Relaxed surfaces of Mn3Co4Ga (I4/mmm)

Miller indices refer to the conventional cell with roughly a = 4.0 Å, c = 11.5 Å. A slab's termination, or an adsorbate's site, needn't be the most stable one. Unless it was free, the lattice is the bulk crystal's, which may come from another functional.

A (100) slab with H2O added as an adsorbate (40 Co, 10 Ga, 2 H, 30 Mn and 1 O atoms, net moment 150.1 μB), relaxed in r2SCAN with the first 48 atoms held:
83
Lattice="8.0057 0 0 0 11.4168 0 0 0 22.2857" pbc="T T F"
Co 2.001 1.462 5.783
Co 6.004 1.462 5.783
Co 2.001 4.339 5.85
Co 6.004 4.339 5.85
Co 2.001 7.078 5.85
Co 6.004 7.078 5.85
Co 2.001 9.955 5.783
Co 6.004 9.955 5.783
Mn 0 0 5.939
Mn 4.003 0 5.939
Mn 0 2.919 5.901
Mn 4.003 2.919 5.901
Ga 0 5.708 5.921
Ga 4.003 5.708 5.921
Mn 0 8.498 5.901
Mn 4.003 8.498 5.901
Ga 2.001 0 7.895
Ga 6.004 0 7.895
Co 0 1.454 7.87
Co 4.003 1.454 7.87
Mn 2.001 2.844 7.853
Mn 6.004 2.844 7.853
Co 0 4.264 7.892
Co 4.003 4.264 7.892
Mn 2.001 5.708 7.905
Mn 6.004 5.708 7.905
Co 0 7.153 7.892
Co 4.003 7.153 7.892
Mn 2.001 8.573 7.853
Mn 6.004 8.573 7.853
Co 0 9.963 7.87
Co 4.003 9.963 7.87
Mn 0 0 9.893
Mn 4.003 0 9.893
Co 2.001 1.464 9.893
Co 6.004 1.464 9.893
Mn 0 2.863 9.893
Mn 4.003 2.863 9.893
Co 2.001 4.24 9.893
Co 6.004 4.24 9.893
Ga 0 5.708 9.893
Ga 4.003 5.708 9.893
Co 2.001 7.177 9.893
Co 6.004 7.177 9.893
Mn 0 8.553 9.893
Mn 4.003 8.553 9.893
Co 2.001 9.953 9.893
Co 6.004 9.953 9.893
Co -0.001 1.466 11.929
Co 4.003 1.452 11.915
Mn 1.998 2.845 11.931
Mn 6.007 2.845 11.932
Co 0 4.25 11.913
Co 4.002 4.263 11.89
Mn 1.999 5.708 11.875
Mn 6.006 5.707 11.879
Co 0 7.157 11.893
Co 4.003 7.155 11.894
Mn 2.002 8.574 11.936
Mn 6.003 8.575 11.937
Co 0 9.957 11.904
Co 4.003 9.958 11.909
Ga 2 11.411 11.884
Ga 6.006 11.412 11.885
Mn 4.004 11.399 13.842
Mn 8.003 11.405 13.83
Mn 3.999 2.92 13.879
Co 2.014 4.349 13.922
Co 5.992 4.341 13.927
Ga -0.001 5.714 13.859
Ga 4.004 5.715 13.863
Co 1.998 7.077 13.936
Co 6.008 7.08 13.938
Mn 0.001 8.496 13.883
Mn 4.002 8.496 13.887
Co 2.01 1.444 13.964
Co 5.994 1.45 13.968
Mn 0.002 2.925 13.969
Co 2 9.956 14.018
Co 6.006 9.952 14.024
O 0.071 2.619 16.177
H 0.965 2.359 16.44
H 7.481 1.93 16.503

A (100) slab with NH3 added as an adsorbate (40 Co, 10 Ga, 3 H, 30 Mn and 1 N atoms, net moment 149.8 μB), relaxed in r2SCAN with the first 48 atoms held:
84
Lattice="8.0057 0 0 0 11.4168 0 0 0 22.2857" pbc="T T F"
Co 2.001 1.462 5.783
Co 6.004 1.462 5.783
Co 2.001 4.339 5.85
Co 6.004 4.339 5.85
Co 2.001 7.078 5.85
Co 6.004 7.078 5.85
Co 2.001 9.955 5.783
Co 6.004 9.955 5.783
Mn 0 0 5.939
Mn 4.003 0 5.939
Mn 0 2.919 5.901
Mn 4.003 2.919 5.901
Ga 0 5.708 5.921
Ga 4.003 5.708 5.921
Mn 0 8.498 5.901
Mn 4.003 8.498 5.901
Ga 2.001 0 7.895
Ga 6.004 0 7.895
Co 0 1.454 7.87
Co 4.003 1.454 7.87
Mn 2.001 2.844 7.853
Mn 6.004 2.844 7.853
Co 0 4.264 7.892
Co 4.003 4.264 7.892
Mn 2.001 5.708 7.905
Mn 6.004 5.708 7.905
Co 0 7.153 7.892
Co 4.003 7.153 7.892
Mn 2.001 8.573 7.853
Mn 6.004 8.573 7.853
Co 0 9.963 7.87
Co 4.003 9.963 7.87
Mn 0 0 9.893
Mn 4.003 0 9.893
Co 2.001 1.464 9.893
Co 6.004 1.464 9.893
Mn 0 2.863 9.893
Mn 4.003 2.863 9.893
Co 2.001 4.24 9.893
Co 6.004 4.24 9.893
Ga 0 5.708 9.893
Ga 4.003 5.708 9.893
Co 2.001 7.177 9.893
Co 6.004 7.177 9.893
Mn 0 8.553 9.893
Mn 4.003 8.553 9.893
Co 2.001 9.953 9.893
Co 6.004 9.953 9.893
Ga 2 0.003 11.885
Ga 6.007 0.003 11.886
Co 0 1.46 11.903
Co 4.003 1.46 11.908
Mn 2.003 2.843 11.937
Mn 6.003 2.843 11.936
Co 0 4.261 11.893
Co 4.003 4.263 11.894
Mn 1.999 5.708 11.873
Mn 6.008 5.709 11.875
Co 0.001 7.173 11.918
Co 4.003 7.154 11.888
Mn 1.999 8.573 11.929
Mn 6.008 8.573 11.931
Co 0 9.943 11.928
Co 4.003 9.964 11.915
Mn 0 0.005 13.822
Mn 4.003 0.019 13.839
Mn 0 2.918 13.884
Mn 4.003 2.92 13.887
Co 1.998 4.341 13.939
Co 6.008 4.34 13.94
Ga 0 5.703 13.858
Ga 4.004 5.702 13.864
Co 2.013 7.07 13.904
Co 5.995 7.07 13.912
Mn 4.004 8.492 13.878
Co 2 1.461 14.017
Co 6.005 1.46 14.014
Mn 0.002 8.494 13.989
Co 2.006 9.963 13.974
Co 6 9.966 13.975
N 0.048 8.678 16.157
H 0.586 7.904 16.535
H 7.112 8.618 16.534
H 0.467 9.539 16.494

A (100) slab with NH3 added as an adsorbate (40 Co, 10 Ga, 3 H, 30 Mn and 1 N atoms, net moment 150.1 μB), relaxed in r2SCAN with the first 48 atoms held:
84
Lattice="8.0057 0 0 0 11.4168 0 0 0 22.2857" pbc="T T F"
Co 2.001 1.462 5.783
Co 6.004 1.462 5.783
Co 2.001 4.339 5.85
Co 6.004 4.339 5.85
Co 2.001 7.078 5.85
Co 6.004 7.078 5.85
Co 2.001 9.955 5.783
Co 6.004 9.955 5.783
Mn 0 0 5.939
Mn 4.003 0 5.939
Mn 0 2.919 5.901
Mn 4.003 2.919 5.901
Ga 0 5.708 5.921
Ga 4.003 5.708 5.921
Mn 0 8.498 5.901
Mn 4.003 8.498 5.901
Ga 2.001 0 7.895
Ga 6.004 0 7.895
Co 0 1.454 7.87
Co 4.003 1.454 7.87
Mn 2.001 2.844 7.853
Mn 6.004 2.844 7.853
Co 0 4.264 7.892
Co 4.003 4.264 7.892
Mn 2.001 5.708 7.905
Mn 6.004 5.708 7.905
Co 0 7.153 7.892
Co 4.003 7.153 7.892
Mn 2.001 8.573 7.853
Mn 6.004 8.573 7.853
Co 0 9.963 7.87
Co 4.003 9.963 7.87
Mn 0 0 9.893
Mn 4.003 0 9.893
Co 2.001 1.464 9.893
Co 6.004 1.464 9.893
Mn 0 2.863 9.893
Mn 4.003 2.863 9.893
Co 2.001 4.24 9.893
Co 6.004 4.24 9.893
Ga 0 5.708 9.893
Ga 4.003 5.708 9.893
Co 2.001 7.177 9.893
Co 6.004 7.177 9.893
Mn 0 8.553 9.893
Mn 4.003 8.553 9.893
Co 2.001 9.953 9.893
Co 6.004 9.953 9.893
Ga 6.005 0.002 11.889
Co 0.006 1.456 11.91
Co 3.997 1.456 11.91
Mn 6.004 2.84 11.935
Mn 2.001 2.851 11.921
Co 4.004 4.261 11.895
Co 8.004 4.261 11.894
Mn 2.002 5.702 11.869
Mn 6.005 5.709 11.884
Co 0.006 7.153 11.894
Co 3.998 7.153 11.894
Mn 6.004 8.57 11.932
Co 0 9.959 11.908
Co 4.005 9.959 11.906
Ga 2.002 11.391 11.907
Mn 2.002 8.589 11.958
Mn 4.01 11.412 13.826
Mn 7.997 11.414 13.827
Mn 0 2.914 13.884
Mn 4.001 2.913 13.884
Co 2.001 4.334 13.949
Co 6.003 4.332 13.947
Ga 4.009 5.705 13.868
Ga 7.998 5.703 13.867
Co 2 7.043 13.898
Mn 0.009 8.495 13.878
Mn 3.994 8.496 13.877
Co 2 1.464 13.959
Co 6.004 1.458 14.014
Co 6.004 7.082 13.951
Co 6.005 9.951 14.005
Co 2.008 9.972 14.186
N 2.073 9.878 16.258
H 2.357 8.966 16.6
H 1.136 10.062 16.608
H 2.686 10.581 16.658

A (100) slab (40 Co, 10 Ga and 30 Mn atoms, net moment 150.3 μB), relaxed in r2SCAN with the first 48 atoms held:
80
Lattice="8.0057 0 0 0 11.4168 0 0 0 22.2857" pbc="T T F"
Co 2.001 1.462 5.783
Co 6.004 1.462 5.783
Co 2.001 4.339 5.85
Co 6.004 4.339 5.85
Co 2.001 7.078 5.85
Co 6.004 7.078 5.85
Co 2.001 9.955 5.783
Co 6.004 9.955 5.783
Mn 0 0 5.939
Mn 4.003 0 5.939
Mn 0 2.919 5.901
Mn 4.003 2.919 5.901
Ga 0 5.708 5.921
Ga 4.003 5.708 5.921
Mn 0 8.498 5.901
Mn 4.003 8.498 5.901
Ga 2.001 0 7.895
Ga 6.004 0 7.895
Co 0 1.454 7.87
Co 4.003 1.454 7.87
Mn 2.001 2.844 7.853
Mn 6.004 2.844 7.853
Co 0 4.264 7.892
Co 4.003 4.264 7.892
Mn 2.001 5.708 7.905
Mn 6.004 5.708 7.905
Co 0 7.153 7.892
Co 4.003 7.153 7.892
Mn 2.001 8.573 7.853
Mn 6.004 8.573 7.853
Co 0 9.963 7.87
Co 4.003 9.963 7.87
Mn 0 0 9.893
Mn 4.003 0 9.893
Co 2.001 1.464 9.893
Co 6.004 1.464 9.893
Mn 0 2.863 9.893
Mn 4.003 2.863 9.893
Co 2.001 4.24 9.893
Co 6.004 4.24 9.893
Ga 0 5.708 9.893
Ga 4.003 5.708 9.893
Co 2.001 7.177 9.893
Co 6.004 7.177 9.893
Mn 0 8.553 9.893
Mn 4.003 8.553 9.893
Co 2.001 9.953 9.893
Co 6.004 9.953 9.893
Ga 2.001 -0.001 11.892
Ga 6.004 0 11.892
Co 0 1.454 11.913
Co 4.003 1.454 11.913
Mn 2.001 2.843 11.934
Mn 6.004 2.843 11.934
Co 0 4.262 11.895
Co 4.003 4.262 11.895
Mn 2.001 5.708 11.881
Mn 6.004 5.708 11.882
Co 0 7.154 11.895
Co 4.003 7.155 11.895
Mn 2.001 8.574 11.935
Mn 6.004 8.574 11.934
Co 0 9.963 11.913
Co 4.003 9.962 11.913
Mn 0 0 13.844
Mn 4.003 -0.001 13.844
Mn 0 2.918 13.884
Mn 4.003 2.918 13.883
Co 2.001 4.338 13.94
Co 6.004 4.338 13.941
Ga 0 5.708 13.865
Ga 4.003 5.708 13.865
Co 2.001 7.078 13.941
Co 6.004 7.078 13.941
Mn 0 8.498 13.884
Mn 4.003 8.498 13.884
Co 2.002 1.459 14.004
Co 6.004 1.459 14.006
Co 2.001 9.957 14.007
Co 6.004 9.957 14.006
